Relaxed surfaces of Y4RhSe3 (Cmmm)

Miller indices refer to the conventional cell with roughly a = 8.2 Å, b = 11.6 Å, c = 4.0 Å. A slab's termination, or an adsorbate's site, needn't be the most stable one. Unless it was free, the lattice is the bulk crystal's, which may come from another functional.

A (010) slab (2 Rh, 6 Se and 8 Y atoms), relaxed in RPBE with the first 8 atoms held:
16
Lattice="4.0676 0 0 0 8.4102 0 0 0 24.2614" pbc="T T F"
Se 0 0 10.723
Y 2.034 2.295 10.723
Rh 0 4.205 10.723
Y 2.034 6.115 10.723
Y 0 4.205 13.539
Se 2.034 2.103 13.667
Se 2.034 6.308 13.667
Y 0 0 13.795
Se 2.034 2.034 7.539
Se 2.034 6.376 7.539
Y 0 0 7.962
Y 0 4.205 8.075
Y 2.034 1.917 16.494
Y 2.034 6.494 16.494
Rh 0 0 16.607
Se 0 4.205 16.558

A (010) slab (2 Rh, 6 Se and 8 Y atoms), relaxed in RPBE with the first 8 atoms held:
16
Lattice="4.0676 0 0 0 8.4102 0 0 0 24.2614" pbc="T T F"
Se 2.034 2.034 6.289
Se 2.034 6.376 6.289
Y 0 0 6.712
Y 0 4.205 6.825
Se 0 0 9.473
Y 2.034 2.295 9.473
Rh 0 4.205 9.473
Y 2.034 6.115 9.473
Se 2.034 2.082 12.429
Y 0 4.205 12.357
Se 2.034 6.328 12.429
Y 0 0 12.779
Y 2.034 1.933 15.296
Y 2.034 6.477 15.296
Se 0 4.205 15.355
Rh 0 0 15.503

A (010) slab (2 Rh, 6 Se and 8 Y atoms), relaxed in RPBE with the first 8 atoms held:
16
Lattice="4.0676 0 0 0 8.4102 0 0 0 24.2614" pbc="T T F"
Rh 0 0 6.405
Y 2.034 1.917 6.517
Se 0 4.205 6.453
Y 2.034 6.494 6.517
Y 0 0 9.216
Se 2.034 2.103 9.344
Se 2.034 6.308 9.344
Y 0 4.205 9.473
Se 0 0 12.258
Rh 0 4.205 12.338
Y 2.034 2.324 12.356
Y 2.034 6.086 12.356
Y 0 0 15.036
Y 0 4.205 14.997
Se 2.034 2.025 15.507
Se 2.034 6.386 15.507

A (010) slab with N added as an adsorbate (1 N, 4 Rh, 12 Se and 16 Y atoms), relaxed in RPBE with the first 16 atoms held:
33
Lattice="8.1352 0 0 0 8.4102 0 0 0 24.2614" pbc="T T F"
Se 2.034 2.034 6.289
Se 6.101 2.034 6.289
Se 2.034 6.376 6.289
Se 6.101 6.376 6.289
Y 0 0 6.712
Y 4.068 0 6.712
Y 0 4.205 6.825
Y 4.068 4.205 6.825
Se 0 0 9.473
Se 4.068 0 9.473
Y 2.034 2.295 9.473
Y 6.101 2.295 9.473
Rh 0 4.205 9.473
Rh 4.068 4.205 9.473
Y 2.034 6.115 9.473
Y 6.101 6.115 9.473
Se 6.101 2.113 12.419
Y 0.017 4.205 12.365
Y 4.051 4.205 12.365
Se 6.101 6.296 12.42
Se 2.034 2.051 12.458
Se 2.034 6.359 12.459
Y 4.122 0 12.741
Y 8.081 0 12.741
Y 6.101 1.875 15.301
Y 6.101 6.549 15.301
Rh 0.011 0.007 15.431
Rh 4.057 0.007 15.431
Y 2.034 2.074 15.37
Se 4.113 4.212 15.389
Se 8.09 4.212 15.389
Y 2.034 6.35 15.371
N 2.034 0.007 16.08

A (010) slab with N added as an adsorbate (1 N, 4 Rh, 12 Se and 16 Y atoms), relaxed in RPBE with the first 16 atoms held:
33
Lattice="8.1352 0 0 0 8.4102 0 0 0 24.2614" pbc="T T F"
Se 2.034 2.034 6.289
Se 6.101 2.034 6.289
Se 2.034 6.376 6.289
Se 6.101 6.376 6.289
Y 0 0 6.712
Y 4.068 0 6.712
Y 0 4.205 6.825
Y 4.068 4.205 6.825
Se 0 0 9.473
Se 4.068 0 9.473
Y 2.034 2.295 9.473
Y 6.101 2.295 9.473
Rh 0 4.205 9.473
Rh 4.068 4.205 9.473
Y 2.034 6.115 9.473
Y 6.101 6.115 9.473
Y 0 4.179 12.3
Se 2.092 2.055 12.402
Se 6.043 2.055 12.402
Y 4.068 4.221 12.377
Se 2.016 6.319 12.532
Se 6.119 6.319 12.532
Y 0 0.042 12.722
Y 4.068 8.339 12.91
Se 0 4.049 15.179
Y 1.997 1.942 15.261
Y 6.139 1.942 15.261
Rh 0 0.151 15.443
Se 4.068 4.162 15.428
Rh 4.068 8.381 15.533
Y 1.857 6.321 15.565
Y 6.278 6.321 15.565
N 0 6.883 16.489
